Relaxed structures: K2SrH2Br2

Hydrostatic pressure was applied to K2SrH2Br2. The atoms and the lattice relaxed at each pressure.

K2SrH2Br2 (P4/mmm), unstable to distortion according to a learned potential, relaxed in PBEsol+D3 (GPAW):
{"group": "P4/mmm", "cell": {"a": 4.661, "c": 9.834}, "sites": [["Br", "2g", 0, 0, 0.1953], ["H", "2e", 0, 0.5, 0.5], ["K", "2h", 0.5, 0.5, 0.2585], ["Sr", "1b", 0, 0, 0.5]]}

K2SrH2Br2 (P4/mmm), unstable to distortion according to a learned potential, relaxed in PBE+D3 (SIESTA):
{"group": "P4/mmm", "cell": {"a": 4.728, "c": 9.966}, "sites": [["Br", "2g", 0, 0, 0.193], ["H", "2e", 0, 0.5, 0.5], ["K", "2h", 0.5, 0.5, 0.2515], ["Sr", "1b", 0, 0, 0.5]]}

K2SrH2Br2 (P4/mmm), at 2 GPa, relaxed in r2SCAN+D3(BJ) (VASP):
{"group": "P4/mmm", "cell": {"a": 4.535, "c": 9.491}, "sites": [["Br", "2g", 0, 0, 0.1866], ["H", "2e", 0, 0.5, 0.5], ["K", "2h", 0.5, 0.5, 0.2565], ["Sr", "1b", 0, 0, 0.5]]}

K2SrH2Br2 (P4/mmm), at 2 GPa, relaxed in PBE+D3(BJ) (VASP):
{"group": "P4/mmm", "cell": {"a": 4.531, "c": 9.44}, "sites": [["Br", "2g", 0, 0, 0.1847], ["H", "2e", 0, 0.5, 0.5], ["K", "2h", 0.5, 0.5, 0.2557], ["Sr", "1b", 0, 0, 0.5]]}

K2SrH2Br2 (P4/mmm), at 2 GPa, relaxed in PBEsol+D3 (GPAW):
{"group": "P4/mmm", "cell": {"a": 4.513, "c": 9.322}, "sites": [["Br", "2g", 0, 0, 0.1844], ["H", "2e", 0, 0.5, 0.5], ["K", "2h", 0.5, 0.5, 0.2534], ["Sr", "1b", 0, 0, 0.5]]}

K2SrH2Br2 (P4/mmm), at 2 GPa, relaxed in PBE+D3 (SIESTA):
{"group": "P4/mmm", "cell": {"a": 4.577, "c": 9.471}, "sites": [["Br", "2g", 0, 0, 0.1834], ["H", "2e", 0, 0.5, 0.5], ["K", "2h", 0.5, 0.5, 0.2479], ["Sr", "1b", 0, 0, 0.5]]}

K2SrH2Br2 (P4/mmm), at 4 GPa, relaxed in r2SCAN+D3(BJ) (VASP):
{"group": "P4/mmm", "cell": {"a": 4.438, "c": 9.22}, "sites": [["Br", "2g", 0, 0, 0.1819], ["H", "2e", 0, 0.5, 0.5], ["K", "2h", 0.5, 0.5, 0.2556], ["Sr", "1b", 0, 0, 0.5]]}

K2SrH2Br2 (P4/mmm), at 4 GPa, relaxed in PBE+D3(BJ) (VASP):
{"group": "P4/mmm", "cell": {"a": 4.432, "c": 9.174}, "sites": [["Br", "2g", 0, 0, 0.1803], ["H", "2e", 0, 0.5, 0.5], ["K", "2h", 0.5, 0.5, 0.2547], ["Sr", "1b", 0, 0, 0.5]]}

K2SrH2Br2 (P4/mmm), at 4 GPa, relaxed in PBEsol+D3 (GPAW):
{"group": "P4/mmm", "cell": {"a": 4.409, "c": 9.07}, "sites": [["Br", "2g", 0, 0, 0.1802], ["H", "2e", 0, 0.5, 0.5], ["K", "2h", 0.5, 0.5, 0.2528], ["Sr", "1b", 0, 0, 0.5]]}

K2SrH2Br2 (P4/mmm), at 4 GPa, relaxed in PBE+D3 (SIESTA):
{"group": "P4/mmm", "cell": {"a": 4.47, "c": 9.206}, "sites": [["Br", "2g", 0, 0, 0.1795], ["H", "2e", 0, 0.5, 0.5], ["K", "2h", 0.5, 0.5, 0.2483], ["Sr", "1b", 0, 0, 0.5]]}

K2SrH2Br2 (P4/mmm), at 8 GPa, relaxed in r2SCAN+D3(BJ) (VASP):
{"group": "P4/mmm", "cell": {"a": 4.298, "c": 8.896}, "sites": [["Br", "2g", 0, 0, 0.1774], ["H", "2e", 0, 0.5, 0.5], ["K", "2h", 0.5, 0.5, 0.2566], ["Sr", "1b", 0, 0, 0.5]]}

K2SrH2Br2 (P4/mmm), at 8 GPa, relaxed in PBE+D3(BJ) (VASP):
{"group": "P4/mmm", "cell": {"a": 4.289, "c": 8.853}, "sites": [["Br", "2g", 0, 0, 0.1761], ["H", "2e", 0, 0.5, 0.5], ["K", "2h", 0.5, 0.5, 0.2556], ["Sr", "1b", 0, 0, 0.5]]}

K2SrH2Br2 (P4/mmm), at 8 GPa, relaxed in PBEsol+D3 (GPAW):
{"group": "P4/mmm", "cell": {"a": 4.261, "c": 8.759}, "sites": [["Br", "2g", 0, 0, 0.176], ["H", "2e", 0, 0.5, 0.5], ["K", "2h", 0.5, 0.5, 0.2538], ["Sr", "1b", 0, 0, 0.5]]}

K2SrH2Br2 (P4/mmm), at 8 GPa, relaxed in PBE+D3 (SIESTA):
{"group": "P4/mmm", "cell": {"a": 4.314, "c": 8.874}, "sites": [["Br", "2g", 0, 0, 0.1756], ["H", "2e", 0, 0.5, 0.5], ["K", "2h", 0.5, 0.5, 0.2512], ["Sr", "1b", 0, 0, 0.5]]}
